Relaxed structures from a DFT study of interstitial O near the interface of amorphous Al2O3 on amorphous InGaZn4O7

They can include metastable forms and reference structures, such as a clean host or a free molecule. Learned potentials proposed many of the starting structures, and made any amorphous part.

A periodic cell (Al52Ga11In11O156Zn44, charge -2), relaxed in HSE06:
274
Lattice="11 0 0 0 11 0 0 0 25.5228" pbc="T T T"
Zn 10.379 7.962 0.011
O 2.199 0.404 0.069
Al 3.645 1.414 0.052
Zn 0.584 1.491 0.083
Zn 3.622 4.519 0.1
O 5.609 4.118 0.241
O 8.461 7.732 0.166
Al 10.709 4.715 0.404
Zn 5.113 8.692 0.369
Ga 6.66 0.532 0.475
In 7.411 5.777 0.535
Zn 2.181 7.122 0.488
O 6.97 9.749 0.598
O 3.245 8.954 0.786
Zn 8.622 2.392 1.316
O 6.038 7.216 1.445
O 3.014 5.7 1.469
O 4.006 1.944 1.705
O 10.454 1.669 1.775
O 6.878 1.422 2.087
O 7.8 4.081 2.078
In 7.784 8.469 2.102
O 10.847 4.612 2.212
O 1.064 7.653 2.208
In 5.763 3.255 2.287
Zn 4.483 6.574 2.408
Zn 2.472 8.995 2.643
Zn 10.725 0.008 2.718
Zn 1.417 5.756 2.652
O 8.832 6.8 2.809
O 9.556 9.493 2.896
Ga 3.083 1.038 3.033
Zn 0.344 2.861 3.133
O 1.7 10.76 3.058
O 4.892 4.92 3.336
Zn 10.521 7.788 3.425
In 9.006 4.901 3.639
O 6.988 9.615 3.628
O 3.86 7.962 3.672
O 4.404 0.072 3.845
Zn 6.327 0.662 3.824
O 2.193 2.509 3.794
O 5.563 2.576 4.372
O 1.997 5.486 4.524
Zn 5.382 8.925 4.47
In 3.476 3.887 4.648
Ga 8.69 10.05 4.568
O 10.236 3.403 4.712
O 10.311 0.221 4.761
Zn 5.793 5.741 4.855
O 0.929 8.429 4.877
Zn 2.619 7.36 5.084
Zn 1.067 10.384 5.061
O 10.001 6.291 5.191
O 7.7 0.458 5.335
O 7.606 5.023 5.27
O 6.391 7.382 5.591
Zn 4.263 0.458 5.738
In 0.415 4.823 5.79
O 8.956 8.672 5.774
Zn 9.452 1.603 5.896
Ga 8.183 6.882 5.894
O 4.672 4.659 6.106
O 2.401 0.191 6.23
In 6.478 3.24 6.178
O 5.136 9.76 6.2
In 10.774 7.938 6.581
O 1.828 3.561 6.703
O 3.266 7.742 6.869
Zn 6.676 10.829 6.893
O 5.384 1.468 7.027
Zn 1.524 1.642 7.055
O 8.206 2.459 7.146
Zn 5.332 8.154 7.248
O 0.604 6.159 7.48
Zn 2.729 9.578 7.482
O 10.709 1.453 7.616
O 8.732 6.929 7.746
O 0.752 9.362 7.653
Zn 4.71 5.128 7.987
O 6.286 4.057 8.196
Zn 2.344 6.801 8.264
O 5.616 6.774 8.549
O 6.786 9.686 8.455
Zn 4.248 1.165 8.578
Zn 9.712 2.852 8.552
Ga 1.997 3.82 8.551
Zn 0.041 10.818 8.667
Zn 6.992 2.364 8.796
Zn 7.345 5.649 8.819
O 2.573 2.099 8.914
O 3.845 10.284 8.935
Zn 10.281 5.721 8.971
O 3.144 5.107 9.129
In 8.336 8.527 9.125
O 8.815 4.472 9.346
O 0.42 3.981 9.444
O 9.507 10.125 9.724
O 5.69 1.4 9.937
O 2.431 7.693 9.92
O 8.56 2.037 10.07
Zn 5.716 10.243 10.098
O 10.488 7.092 10.314
O 1.188 10.955 10.278
O 7.561 7.106 10.416
Zn 5.55 7.277 10.414
In 2.863 9.598 10.708
Ga 8.573 0.378 10.841
In 2.154 1.675 11.001
Ga 8.428 3.665 11.104
Ga 1.125 7.241 11.096
Zn 3.49 5.089 11.232
O 4.79 8.845 11.262
Ga 5.407 2.453 11.407
O 6.608 3.875 11.355
Zn 0.424 4.373 11.399
Zn 10.79 9.959 11.418
O 7.175 10.41 11.393
O 3.708 3.162 11.487
Zn 9 6.94 11.735
O 3.493 0.296 11.842
O 9.615 4.894 11.849
O 4.96 6.132 11.947
O 1.731 5.733 12.058
O 1.208 8.802 12.055
O 9.815 0.437 12.169
O 0.751 2.641 12.196
O 9.409 8.655 12.642
Zn 6.462 5.263 12.788
O 8.454 2.608 12.873
Zn 4.748 7.835 12.994
Zn 7.743 9.568 13.029
O 5.631 1.622 13.143
Ga 10.19 1.974 13.157
Al 4.138 0.501 13.44
O 8.003 6.204 13.576
Zn 0.013 8.547 13.701
Zn 9.664 5.235 13.796
O 3.012 7.501 13.868
Al 2.003 6.034 14.024
Ga 7.129 2.407 14.124
Zn 4.327 3.218 14.142
O 6.369 8.305 14.112
Zn 1.58 2.627 14.187
O 2.734 4.388 14.224
O 0.207 6.62 14.174
O 3.208 1.618 14.319
O 0.191 1.19 14.43
O 10.487 3.669 14.427
O 6.202 4.049 14.357
O 4.251 9.946 14.354
O 7.211 10.64 14.6
O 1.248 9.585 14.839
Al 2.865 8.877 14.949
Al 7.594 7.262 14.955
Al 5.823 9.736 15.28
Al 0.362 10.942 15.573
O 7.836 1.876 15.749
O 9.148 7.711 15.727
O 1.771 5.971 15.926
Al 8.144 0.165 15.968
O 4.341 5.662 15.989
Al 0.129 6.687 16.012
O 9.704 10.349 15.964
Al 10.744 3.721 16.146
Al 2.927 4.453 16.13
Al 5.912 4.753 16.092
O 4.622 3.22 16.185
O 6.801 6.364 16.209
O 1.488 3.227 16.254
O 5.333 0.127 16.577
O 10.118 5.362 16.617
O 3.197 8.356 16.582
O 6.522 8.912 16.701
Al 9.688 8.853 16.942
O 0.935 0.516 17.041
O 7.42 4.107 17.013
Al 4.854 1.759 17.145
O 0.333 8.155 17.051
O 9.84 2.831 17.299
Al 3.578 6.48 17.416
Al 1.626 1.973 17.534
Al 7.971 2.438 17.579
Al 8.611 5.246 17.631
O 7.73 0.133 17.709
Al 6.496 7.434 17.8
Al 1.922 8.598 17.836
O 3.292 1.522 17.947
O 3.049 4.734 17.896
Al 6.114 10.248 18.006
O 6.169 2.331 18.24
O 5.098 6.484 18.4
O 9.115 9.144 18.541
O 7.817 6.511 18.565
O 2.484 7.168 18.623
O 2.278 9.988 18.807
O 1.098 2.931 18.911
O 5.909 8.788 19.019
Al 8.905 0.033 19.211
Al 3.331 0.316 19.248
O 8.828 1.836 19.175
Al 10.225 2.999 19.2
O 9.23 4.526 19.186
O 5.09 0.124 19.338
Al 2.498 4.183 19.439
Al 5.744 3.138 19.736
O 10.542 10.64 19.844
Al 9.995 8.651 20.023
O 3.936 3.183 20.067
O 6.492 4.709 20.105
O 1.199 5.29 20.087
Al 5.242 5.958 20.084
O 0.742 8.332 20.093
Al 8.271 5.632 20.219
Al 2.052 6.985 20.332
Al 1.156 10.105 20.349
O 9.327 7.068 20.486
O 7.662 10.67 20.486
O 3.614 5.662 20.644
Al 5.022 8.693 20.551
O 2.358 0.475 20.719
Al 6.107 0.388 20.912
O 10.667 3.039 21.018
O 3.298 8.41 20.961
O 5.85 2.106 21.135
O 5.877 7.221 21.159
Al 0.671 4.417 21.482
O 9.527 9.147 21.707
O 5.267 10.014 21.669
Al 4.184 2.726 21.833
O 2.28 3.765 22.097
O 8.556 5.482 22.092
O 1.871 6.711 22.145
Al 9.092 7.277 22.225
Al 8.314 10.39 22.187
O 9.209 0.887 22.259
O 0.956 10.116 22.281
Al 10.566 1.925 22.371
Al 2.313 0.378 22.517
Al 3.347 5.445 22.499
O 3.924 1.2 22.708
Al 2.969 8.167 22.74
O 4.701 4.178 22.771
O 6.841 0.38 22.935
O 0.006 4.921 23.03
Al 5.976 7.297 23.034
O 7.652 7.949 22.986
O 4.227 6.956 23.119
O 1.136 1.67 23.198
Al 10.592 9.422 23.269
O 7.362 3.393 23.429
Al 9.035 4.375 23.412
O 10.475 7.565 23.363
Al 5.068 10.664 23.365
Al 8.105 1.755 23.511
O 3.237 9.94 23.484
O 9.685 2.758 23.618
Al 0.909 6.418 23.683
Al 1.777 3.449 23.882
O 8.923 9.954 23.918
Al 5.985 4.277 23.964
O 2.41 5.215 24.115
O 6.454 5.954 24.147
O 5.775 8.931 24.077
O 1.985 7.938 24.255
Al 7.649 8.912 24.541
O 3.209 2.849 24.756
O 0.306 9.651 24.996
Al 2.133 9.668 25.003
O 5.053 0.471 25.068
O 9.094 4.834 25.191
O 8.03 1.447 25.258
O 0.702 3.402 25.345
O 0.38 6.268 25.471

A periodic cell (Al52Ga11In11O156Zn44, charge +1, net moment 1 μB), relaxed in HSE06:
274
Lattice="11 0 0 0 11 0 0 0 25.5228" pbc="T T T"
O 2.177 0.363 0.033
Al 3.626 1.382 0.047
Zn 3.54 4.429 0.03
O 5.523 3.956 0.148
Zn 0.543 1.35 0.246
O 8.572 7.772 0.15
Al 10.682 4.578 0.317
Zn 5.077 8.547 0.325
Zn 2.179 7.041 0.435
Ga 6.641 0.511 0.5
Zn 10.516 7.922 0.464
O 7.016 9.745 0.544
In 7.587 5.819 0.694
O 3.209 8.866 0.8
Zn 8.61 2.297 1.428
O 2.955 5.62 1.433
O 6.03 7.186 1.426
O 3.969 1.908 1.693
O 10.417 1.561 1.849
O 6.864 1.376 2.099
O 7.768 3.991 2.065
O 10.867 4.467 2.095
O 0.867 7.621 2.084
In 7.744 8.463 2.101
In 5.716 3.217 2.27
Zn 4.445 6.523 2.376
O 8.672 6.595 2.532
Zn 1.344 5.69 2.589
Zn 2.377 8.934 2.662
Zn 10.738 10.901 2.834
O 9.534 9.369 2.931
Ga 3.054 0.983 3.043
O 1.686 10.713 3.008
Zn 0.331 2.8 3.17
O 4.865 4.887 3.308
In 8.938 4.837 3.646
Zn 10.488 7.715 3.552
O 3.795 7.914 3.624
O 6.949 9.589 3.618
O 4.4 0.032 3.83
O 2.179 2.468 3.789
Zn 6.304 0.658 3.854
O 5.551 2.556 4.361
Zn 5.288 8.946 4.444
O 1.953 5.47 4.452
In 3.435 3.87 4.644
Ga 8.626 10.01 4.582
O 10.205 3.406 4.688
O 10.26 0.155 4.798
Zn 5.747 5.728 4.84
O 0.919 8.38 4.861
O 9.969 6.3 5.015
Zn 2.604 7.318 5.087
O 7.576 5.035 5.28
Zn 0.954 10.308 5.328
O 7.659 0.42 5.352
O 6.335 7.381 5.56
Zn 4.255 0.486 5.716
In 0.386 4.83 5.746
O 8.924 8.615 5.742
Zn 9.408 1.54 5.944
Ga 8.108 6.869 5.906
O 4.639 4.647 6.089
O 2.412 0.24 6.218
In 6.443 3.226 6.188
O 5.069 9.751 6.197
In 10.724 7.916 6.599
O 1.813 3.595 6.682
O 3.242 7.737 6.854
Zn 6.619 10.812 6.912
O 5.368 1.465 7.018
Zn 1.525 1.676 7.048
O 8.184 2.46 7.145
Zn 5.328 8.145 7.239
O 0.563 6.159 7.427
O 0.721 9.499 7.427
Zn 2.791 9.599 7.445
O 10.703 1.476 7.598
O 8.748 6.927 7.719
Zn 4.688 5.124 7.977
O 6.256 4.047 8.194
Zn 2.331 6.791 8.242
O 6.76 9.646 8.444
Ga 1.975 3.846 8.537
O 5.608 6.763 8.537
Zn 4.24 1.19 8.578
Zn 9.706 2.862 8.552
Zn 0.039 10.834 8.646
Zn 6.999 2.373 8.807
Zn 7.311 5.631 8.841
O 2.567 2.134 8.909
O 3.841 10.308 8.93
Zn 10.255 5.722 8.968
O 3.122 5.129 9.127
In 8.325 8.521 9.139
O 8.793 4.472 9.344
O 0.401 4.015 9.431
O 9.51 10.126 9.699
O 5.69 1.406 9.934
O 2.354 7.751 9.856
O 8.568 2.043 10.083
Zn 5.705 10.245 10.093
O 10.461 7.129 10.275
O 1.177 10.963 10.25
O 7.545 7.093 10.412
Zn 5.534 7.282 10.399
In 2.855 9.615 10.695
Ga 8.571 0.371 10.827
In 2.149 1.689 10.98
Ga 8.431 3.679 11.109
Ga 1.099 7.264 11.071
Zn 3.48 5.102 11.23
O 4.767 8.845 11.245
Ga 5.412 2.467 11.396
O 6.614 3.887 11.363
Zn 0.411 4.399 11.394
Zn 10.793 9.971 11.397
O 7.183 10.383 11.372
O 3.715 3.181 11.53
Zn 8.992 6.958 11.724
O 3.478 0.316 11.828
O 9.602 4.937 11.846
O 4.952 6.141 11.942
O 1.714 5.769 12.057
O 1.201 8.813 12.051
O 9.796 0.418 12.178
O 0.736 2.652 12.159
O 9.403 8.641 12.666
Zn 6.478 5.3 12.774
O 8.473 2.635 12.896
Zn 4.732 7.845 12.976
Zn 7.746 9.577 13.029
O 5.635 1.625 13.137
Ga 10.197 1.967 13.121
Al 4.116 0.536 13.426
O 7.999 6.231 13.627
Zn 0.025 8.578 13.694
Zn 9.67 5.289 13.796
O 3.011 7.533 13.881
Zn 4.308 3.259 14.045
Al 2.014 6.072 14.022
Ga 7.119 2.42 14.107
Zn 1.572 2.696 14.143
O 6.325 8.305 14.127
O 2.736 4.438 14.24
O 0.24 6.671 14.249
O 3.193 1.666 14.301
O 6.189 4.064 14.335
O 4.222 9.987 14.341
O 0.195 1.26 14.436
O 10.559 3.749 14.386
O 7.204 10.606 14.628
Al 2.854 8.921 14.939
O 1.238 9.629 14.85
Al 7.566 7.309 14.979
Al 5.774 9.74 15.261
Al 0.373 0.007 15.562
O 7.79 1.87 15.766
O 9.012 7.846 15.863
Al 8.119 0.163 15.983
Al 5.9 4.759 16.047
O 4.369 5.691 16.021
O 1.848 6.007 16.01
O 9.719 10.434 15.974
Al 10.764 3.788 16.1
Al 2.977 4.431 16.142
Al 0.215 6.699 16.066
O 4.592 3.248 16.153
O 1.496 3.266 16.264
O 6.862 6.352 16.269
O 5.312 0.152 16.567
O 10.095 5.431 16.58
O 3.185 8.402 16.58
O 6.298 8.875 16.725
O 7.393 4.146 16.968
Al 9.741 8.968 16.963
O 0.92 0.531 17.07
Al 4.845 1.784 17.091
O 0.334 8.182 17.071
O 9.855 2.874 17.226
Al 3.507 6.486 17.391
Al 1.621 1.999 17.514
Al 7.972 2.542 17.495
Al 8.5 5.415 17.49
O 7.715 10.965 17.725
Al 6.398 7.452 17.817
Al 1.93 8.643 17.814
O 3.295 1.562 17.947
O 3.071 4.718 17.939
Al 6.053 10.224 17.98
O 6.176 2.335 18.188
O 5.008 6.549 18.461
O 7.771 6.621 18.594
O 2.44 7.196 18.62
O 9.504 9.446 18.666
O 2.26 10.038 18.802
O 1.085 2.927 18.92
O 8.797 1.874 19.056
Al 10.178 3.08 19.06
O 9.152 4.582 19.059
O 5.955 8.811 19.118
Al 8.901 0.118 19.199
Al 3.354 0.35 19.225
O 5.103 0.139 19.329
Al 2.466 4.137 19.456
Al 5.76 3.12 19.682
O 3.963 3.144 20.116
O 6.445 4.715 20.063
O 1.131 5.292 20.058
Al 8.203 5.641 20.124
Al 5.17 5.931 20.099
O 0.758 8.415 20.08
Al 10.035 8.528 20.053
O 10.728 0.237 20.296
Al 2.031 6.93 20.303
Al 1.217 10.148 20.337
O 9.386 7.008 20.451
Al 4.998 8.669 20.598
O 7.772 10.782 20.557
O 3.547 5.621 20.682
O 2.473 0.398 20.769
Al 6.128 0.346 20.857
O 10.483 3.046 20.904
O 3.277 8.371 20.999
O 5.963 2.085 21.107
O 5.746 7.165 21.275
Al 0.485 4.387 21.396
Al 10.722 1.46 21.625
O 9.602 9.216 21.653
O 5.288 10.013 21.665
Al 4.364 2.64 21.82
O 2.081 3.747 22.002
O 8.341 5.603 21.994
O 1.804 6.704 22.13
Al 9.085 7.307 22.166
Al 8.435 10.488 22.224
O 1.133 9.8 22.327
Al 3.146 5.246 22.444
Al 2.419 0.362 22.547
O 9.235 1.147 22.503
Al 2.455 8.452 22.586
O 4.006 1.189 22.73
O 4.683 4.107 22.803
O 1.059 1.527 22.884
O 10.711 4.857 22.925
O 6.856 0.324 22.983
O 7.715 8.041 22.952
Al 6.134 7.282 23.05
Al 8.889 4.639 23.34
O 4.264 6.696 23.338
O 10.449 7.497 23.288
O 7.533 3.393 23.373
Al 10.625 9.294 23.391
Al 5.093 10.577 23.39
Al 7.906 1.675 23.54
O 3.253 9.946 23.517
Al 1.622 3.231 23.749
Al 0.81 6.34 23.668
O 9.01 9.989 23.898
Al 6.036 4.244 23.987
O 2.198 5.062 24.017
O 6.633 5.894 24.12
O 5.782 8.851 24.051
O 1.964 7.899 24.219
O 4.246 6.602 24.648
Al 7.745 8.937 24.562
O 3.014 2.754 24.733
O 0.361 3.146 25.049
O 5.05 0.441 25.065
O 9.063 4.752 25.119
O 0.322 9.56 25.073
Al 2.144 9.621 25.064
O 8.007 1.496 25.262
O 0.34 6.155 25.42

A periodic cell (Al52Ga11In11O156Zn44, charge +2), relaxed in HSE06:
274
Lattice="11 0 0 0 11 0 0 0 25.5228" pbc="T T T"
O 2.209 0.364 0.082
Al 3.652 1.392 0.051
Zn 0.537 1.318 0.169
O 5.599 3.958 0.162
Zn 2.396 6.903 0.197
O 8.593 7.744 0.171
Zn 4.974 8.309 0.219
Al 10.702 4.58 0.312
Zn 10.572 7.917 0.442
Ga 6.69 0.515 0.467
O 7.168 9.791 0.551
In 7.586 5.831 0.657
O 3.172 8.832 0.799
Zn 8.63 2.341 1.377
O 2.975 5.596 1.475
O 6.052 7.19 1.485
O 3.999 1.893 1.717
O 10.435 1.578 1.827
O 6.901 1.384 2.076
O 7.783 4.029 2.063
O 10.85 4.487 2.11
O 0.795 7.648 2.134
In 7.742 8.5 2.088
In 5.746 3.212 2.241
Zn 4.449 6.503 2.395
Zn 1.323 5.764 2.517
O 8.689 6.669 2.642
Zn 2.339 8.873 2.587
Zn 10.705 10.919 2.765
Ga 3.055 0.979 3.025
O 9.518 9.407 2.986
Zn 0.322 2.822 3.148
O 1.681 10.689 3.068
O 4.868 4.853 3.345
Zn 10.421 7.683 3.536
In 8.931 4.85 3.64
O 3.796 7.912 3.642
O 6.956 9.647 3.666
Zn 6.333 0.638 3.805
O 2.167 2.448 3.806
O 4.397 0.04 3.869
O 5.678 2.491 4.328
Zn 5.289 8.934 4.409
O 1.912 5.516 4.451
In 3.353 3.93 4.608
Ga 8.674 10.018 4.616
O 10.189 3.413 4.706
O 10.288 0.188 4.801
Zn 5.739 5.73 4.857
O 0.919 8.404 4.895
O 9.928 6.333 5.091
Zn 2.599 7.353 5.096
Zn 1.075 10.357 5.084
O 7.557 5.031 5.29
O 7.713 0.448 5.403
O 6.323 7.381 5.606
Zn 4.243 0.493 5.732
In 0.359 4.858 5.75
O 8.896 8.662 5.84
Ga 8.118 6.87 5.927
Zn 9.429 1.546 5.951
In 6.447 3.217 6.134
O 4.632 4.574 6.073
O 2.399 0.207 6.23
O 5.115 9.758 6.173
In 10.737 7.969 6.599
O 1.778 3.591 6.666
O 3.299 7.773 6.884
Zn 6.639 10.816 6.92
O 5.369 1.444 7.029
Zn 1.5 1.667 7.013
O 8.162 2.444 7.158
Zn 5.34 8.193 7.28
O 0.568 6.191 7.431
Zn 2.697 9.602 7.506
O 10.673 1.479 7.589
O 0.732 9.421 7.608
O 8.694 6.894 7.756
Zn 4.668 5.086 7.946
O 6.289 4.059 8.157
Zn 2.323 6.798 8.244
O 6.669 9.533 8.407
Ga 1.961 3.831 8.521
O 5.59 6.724 8.513
Zn 4.217 1.19 8.594
Zn 9.748 2.87 8.608
Zn 0.013 10.84 8.664
Zn 6.999 2.382 8.815
Zn 7.319 5.637 8.845
O 2.528 2.106 8.88
O 3.835 10.295 8.944
Zn 10.244 5.74 8.953
O 3.117 5.115 9.089
In 8.329 8.503 9.16
O 8.783 4.471 9.348
O 0.381 4.015 9.41
O 9.449 10.154 9.669
O 5.69 1.413 9.918
O 2.368 7.719 9.88
O 8.549 2.048 10.076
Zn 5.656 10.226 10.1
O 10.42 7.143 10.269
O 1.146 10.967 10.27
O 7.507 7.074 10.406
Zn 5.497 7.246 10.4
In 2.817 9.597 10.722
Ga 8.535 0.381 10.829
In 2.138 1.685 10.989
Ga 8.404 3.672 11.137
Ga 1.065 7.259 11.064
O 4.752 8.822 11.236
O 6.584 3.898 11.334
Zn 3.445 5.094 11.254
O 7.158 10.345 11.328
Ga 5.39 2.469 11.397
O 3.687 3.17 11.447
Zn 0.389 4.392 11.393
Zn 10.752 9.978 11.421
Zn 8.955 6.948 11.743
O 3.493 0.301 11.803
O 9.582 4.932 11.841
O 4.932 6.135 11.94
O 1.686 5.762 12.036
O 1.171 8.814 12.034
O 0.708 2.648 12.139
O 9.752 0.431 12.175
O 9.387 8.668 12.625
Zn 6.457 5.29 12.785
O 8.441 2.631 12.878
Zn 4.727 7.836 13.003
Zn 7.717 9.579 13.033
O 5.628 1.62 13.116
Ga 10.177 1.984 13.135
Al 4.117 0.519 13.414
O 7.992 6.244 13.602
Zn 10.996 8.575 13.7
Zn 9.656 5.28 13.807
O 2.991 7.528 13.865
Al 1.992 6.064 14.03
Ga 7.105 2.411 14.119
Zn 1.565 2.683 14.147
Zn 4.309 3.243 14.11
O 6.332 8.321 14.111
O 2.729 4.426 14.21
O 0.203 6.667 14.21
O 3.185 1.657 14.26
O 6.182 4.061 14.333
O 4.218 9.975 14.338
O 0.205 1.228 14.396
O 10.52 3.713 14.379
O 7.191 10.632 14.612
O 1.227 9.614 14.832
Al 2.843 8.906 14.947
Al 7.562 7.313 14.98
Al 5.772 9.758 15.276
Al 0.365 10.993 15.55
O 7.794 1.877 15.762
O 9.046 7.828 15.828
Al 8.115 0.168 15.983
O 4.341 5.685 16.006
O 1.792 5.982 15.956
Al 0.17 6.708 16.041
O 9.708 10.421 15.95
Al 10.757 3.773 16.099
Al 2.943 4.446 16.137
Al 5.892 4.767 16.06
O 1.491 3.248 16.243
O 4.595 3.24 16.159
O 6.82 6.365 16.238
O 5.319 0.151 16.571
O 10.083 5.414 16.554
O 3.176 8.383 16.581
O 6.356 8.89 16.716
O 0.919 0.527 17.047
O 7.394 4.149 16.966
Al 9.737 8.963 16.959
Al 4.853 1.783 17.116
O 0.33 8.177 17.061
O 9.849 2.87 17.232
Al 3.536 6.484 17.412
Al 1.627 1.986 17.511
Al 7.97 2.534 17.515
Al 8.531 5.374 17.518
O 7.726 0 17.726
Al 6.415 7.452 17.811
Al 1.921 8.629 17.835
O 3.298 1.552 17.948
O 3.054 4.725 17.922
Al 6.076 10.234 17.996
O 6.18 2.345 18.203
O 5.034 6.529 18.451
O 7.791 6.61 18.562
O 2.448 7.179 18.62
O 9.496 9.451 18.654
O 2.269 10.037 18.799
O 1.092 2.927 18.902
O 8.807 1.883 19.078
Al 10.197 3.075 19.078
O 9.171 4.579 19.072
O 5.956 8.804 19.101
Al 8.919 0.127 19.22
Al 3.366 0.341 19.234
O 5.118 0.14 19.341
Al 2.473 4.138 19.449
Al 5.761 3.126 19.705
O 0.763 8.408 20.044
Al 10.041 8.533 20.042
O 3.961 3.16 20.11
O 6.46 4.721 20.064
O 1.149 5.276 20.067
Al 8.21 5.645 20.129
Al 5.185 5.94 20.109
O 10.742 0.229 20.294
Al 2.042 6.926 20.31
O 9.365 7.028 20.439
Al 1.24 10.129 20.358
Al 5.013 8.678 20.599
O 7.771 10.783 20.559
O 3.562 5.638 20.688
O 2.484 0.403 20.771
Al 6.132 0.359 20.894
O 10.53 3.036 20.914
O 3.286 8.377 20.979
O 5.937 2.097 21.13
O 5.765 7.178 21.265
Al 0.531 4.375 21.421
Al 10.749 1.448 21.635
O 9.615 9.215 21.643
O 5.288 10.013 21.684
Al 4.318 2.666 21.837
O 2.136 3.748 22.037
O 8.362 5.606 21.983
O 1.796 6.704 22.126
Al 9.056 7.329 22.157
Al 8.446 10.48 22.224
O 1.167 9.793 22.318
O 9.249 1.141 22.491
Al 3.199 5.32 22.481
Al 2.43 0.34 22.55
Al 2.558 8.397 22.617
O 3.995 1.2 22.753
O 4.698 4.131 22.821
O 1.077 1.516 22.914
O 10.727 4.858 22.933
O 7.683 8.047 22.948
O 6.866 0.335 22.974
Al 6.079 7.274 23.074
Al 8.896 4.657 23.34
O 4.225 6.813 23.318
O 10.412 7.496 23.3
O 7.552 3.406 23.355
Al 10.654 9.292 23.382
Al 5.108 10.577 23.417
Al 7.921 1.691 23.512
O 3.277 9.935 23.546
Al 0.776 6.347 23.646
Al 1.666 3.25 23.776
O 9.03 9.976 23.883
Al 6.065 4.263 23.976
O 2.203 5.093 24.03
O 6.698 5.895 24.112
O 5.813 8.879 24.104
O 1.867 7.948 24.197
Al 7.769 8.929 24.564
O 4.239 6.59 24.748
O 3.053 2.789 24.774
O 5.084 0.468 25.072
O 0.388 3.147 25.06
O 9.082 4.744 25.127
O 0.308 9.627 25.091
Al 2.132 9.624 25.071
O 8.04 1.528 25.236
O 0.376 6.154 25.433
Zn 3.649 4.497 25.499
